Relaxed surfaces of HfTi7N8 (Fm-3m)

Miller indices refer to the conventional cell with roughly a = 8.6 Å. A slab's termination, or an adsorbate's site, needn't be the most stable one. Unless it was free, the lattice is the bulk crystal's, which may come from another functional.

A (100) slab with C added as an adsorbate (1 C, 2 Hf, 16 N and 14 Ti atoms), relaxed in RPBE with the first 16 atoms held:
33
Lattice="6.1092 0 0 0 6.1092 0 0 0 21.5154" pbc="T T F"
N 1.551 1.551 6.196
N 4.558 1.551 6.196
N 1.551 4.558 6.196
N 4.558 4.558 6.196
Hf 0 0 6.305
Ti 3.055 0 6.406
Ti 0 3.055 6.406
Ti 3.055 3.055 6.386
N 0 0 8.446
N 3.055 0 8.41
Ti 1.527 1.527 8.41
Ti 4.582 1.527 8.41
N 0 3.055 8.41
N 3.055 3.055 8.374
Ti 1.527 4.582 8.41
Ti 4.582 4.582 8.41
Ti 3.055 -0.001 10.46
Ti 0 0 10.567
N 1.516 1.485 10.623
N 4.593 1.485 10.623
Ti 0 3.055 10.569
Hf 3.055 3.054 10.574
N 1.516 4.624 10.623
N 4.593 4.624 10.623
N 0 3.054 12.495
Ti 1.53 1.488 12.713
Ti 4.58 1.488 12.713
Ti 1.529 4.62 12.714
Ti 4.58 4.62 12.714
N 0 0 12.777
N 3.055 0 12.798
N 3.055 3.054 12.792
C 0 3.054 13.832

A (100) slab with C added as an adsorbate (1 C, 2 Hf, 16 N and 14 Ti atoms), relaxed in RPBE with the first 16 atoms held:
33
Lattice="6.1092 0 0 0 6.1092 0 0 0 21.5154" pbc="T T F"
N 0 0 6.23
N 3.055 3.055 6.212
N 3.055 0 6.256
N 0 3.055 6.256
Ti 1.507 1.507 6.412
Ti 4.602 1.507 6.412
Ti 1.507 4.602 6.412
Ti 4.602 4.602 6.412
Ti 0 0 8.446
Ti 3.055 0 8.446
N 1.502 1.502 8.446
N 4.607 1.502 8.446
Ti 0 3.055 8.446
Hf 3.055 3.055 8.446
N 1.502 4.607 8.446
N 4.607 4.607 8.446
Ti 1.509 1.507 10.503
N 3.039 0.009 10.642
Ti 4.579 1.521 10.584
N 0.009 3.039 10.642
Ti 1.521 4.58 10.584
Ti 4.59 4.591 10.605
N 0.008 0.008 10.671
N 3.034 3.034 10.677
N 4.548 4.548 12.512
Ti 3.047 0.015 12.694
Ti 0.016 3.045 12.693
Ti 3.046 3.047 12.736
N 4.559 1.547 12.778
N 1.546 4.558 12.778
Hf 0.003 0.002 12.851
N 1.546 1.546 12.852
C 4.531 4.533 13.873

A (100) slab with O added as an adsorbate (2 Hf, 16 N, 1 O and 14 Ti atoms), relaxed in RPBE with the first 16 atoms held:
33
Lattice="6.1092 0 0 0 6.1092 0 0 0 21.5154" pbc="T T F"
N 0 0 6.23
N 3.055 3.055 6.212
N 3.055 0 6.256
N 0 3.055 6.256
Ti 1.507 1.507 6.412
Ti 4.602 1.507 6.412
Ti 1.507 4.602 6.412
Ti 4.602 4.602 6.412
Ti 0 0 8.446
Ti 3.055 0 8.446
N 1.502 1.502 8.446
N 4.607 1.502 8.446
Ti 0 3.055 8.446
Hf 3.055 3.055 8.446
N 1.502 4.607 8.446
N 4.607 4.607 8.446
N 0 0 10.646
N 3.055 0 10.639
Ti 1.474 1.578 10.561
Ti 4.636 1.578 10.561
N 0 3.055 10.608
Ti 1.474 4.531 10.561
Ti 4.636 4.531 10.561
N 3.055 3.055 10.655
Ti 3.055 0 12.58
Ti 3.055 3.055 12.623
Hf 0 0 12.748
N 1.578 1.528 12.759
N 4.532 1.528 12.759
N 1.578 4.582 12.759
N 4.532 4.581 12.759
Ti 0 3.055 13.243
O 0 3.055 14.891

A (100) slab with O added as an adsorbate (2 Hf, 16 N, 1 O and 14 Ti atoms), relaxed in RPBE with the first 16 atoms held:
33
Lattice="6.1092 0 0 0 6.1092 0 0 0 21.5154" pbc="T T F"
N 1.551 1.551 6.196
N 4.558 1.551 6.196
N 1.551 4.558 6.196
N 4.558 4.558 6.196
Hf 0 0 6.305
Ti 3.055 0 6.406
Ti 0 3.055 6.406
Ti 3.055 3.055 6.386
N 0 0 8.446
N 3.055 0 8.41
Ti 1.527 1.527 8.41
Ti 4.582 1.527 8.41
N 0 3.055 8.41
N 3.055 3.055 8.374
Ti 1.527 4.582 8.41
Ti 4.582 4.582 8.41
Ti 6.071 3.097 10.533
Ti 3.097 6.071 10.533
Ti 6.073 6.073 10.546
N 1.502 1.502 10.625
N 4.608 1.499 10.599
Hf 3.079 3.079 10.56
N 1.499 4.608 10.599
N 4.605 4.605 10.562
Ti 1.52 1.52 12.602
Ti 4.61 1.473 12.609
Ti 1.473 4.61 12.609
N 0.007 0.007 12.735
N 3.017 0.004 12.704
N 0.004 3.017 12.704
N 3.003 3.003 12.772
Ti 4.545 4.545 13.238
O 4.568 4.568 14.877

A (100) slab (3 Hf, 24 N and 21 Ti atoms), relaxed in r2SCAN with the first 16 atoms held:
48
Lattice="6.0485 0 0 0 6.0485 0 0 0 25.7264" pbc="T T F"
Ti 0 0 11.777
Ti 3.024 0 11.777
N 1.488 1.488 11.777
N 4.561 1.488 11.777
Ti 0 3.024 11.777
Hf 3.024 3.024 11.777
N 1.488 4.561 11.777
N 4.561 4.561 11.777
N 0 0 13.881
N 3.024 0 13.915
Ti 1.512 1.512 13.915
Ti 4.536 1.512 13.915
N 0 3.024 13.915
N 3.024 3.024 13.95
Ti 1.512 4.536 13.915
Ti 4.536 4.536 13.915
Hf 0 0 7.531
N 1.537 1.537 7.461
N 4.512 1.537 7.461
N 1.537 4.512 7.461
N 4.512 4.512 7.461
Ti 3.024 3.024 7.648
Ti 3.024 0 7.669
Ti 0 3.024 7.669
N 0 0 9.615
N 3.024 0 9.646
N 0 3.024 9.646
N 3.024 3.024 9.608
Ti 1.513 1.513 9.668
Ti 4.536 1.513 9.668
Ti 1.513 4.536 9.668
Ti 4.536 4.536 9.668
Hf 0 0 16.031
Ti 3.024 0 16.023
Ti 0 3.024 16.023
Ti 3.024 3.024 16.033
N 1.537 1.537 16.058
N 4.512 1.537 16.058
N 1.537 4.512 16.058
N 4.512 4.512 16.058
Ti 1.53 1.53 18.057
Ti 4.519 1.53 18.057
Ti 1.53 4.519 18.057
Ti 4.519 4.519 18.057
N 0 0 18.245
N 3.024 0 18.215
N 0 3.024 18.215
N 3.024 3.024 18.228
